Relaxed crystal structures

HfTaSe4 (C2/m), relaxed in vdW-DF3-opt2:
{"group": "C2/m", "cell": {"a": 13.791, "b": 3.582, "c": 6.227, "beta": 116.56}, "sites": [["Hf", "2a", 0, 0, 0], ["Ta", "2d", 0, 0.5, 0.5], ["Se", "4i", 0.1316, 0, 0.7918], ["Se", "4i", 0.3675, 0, 0.6949]]}
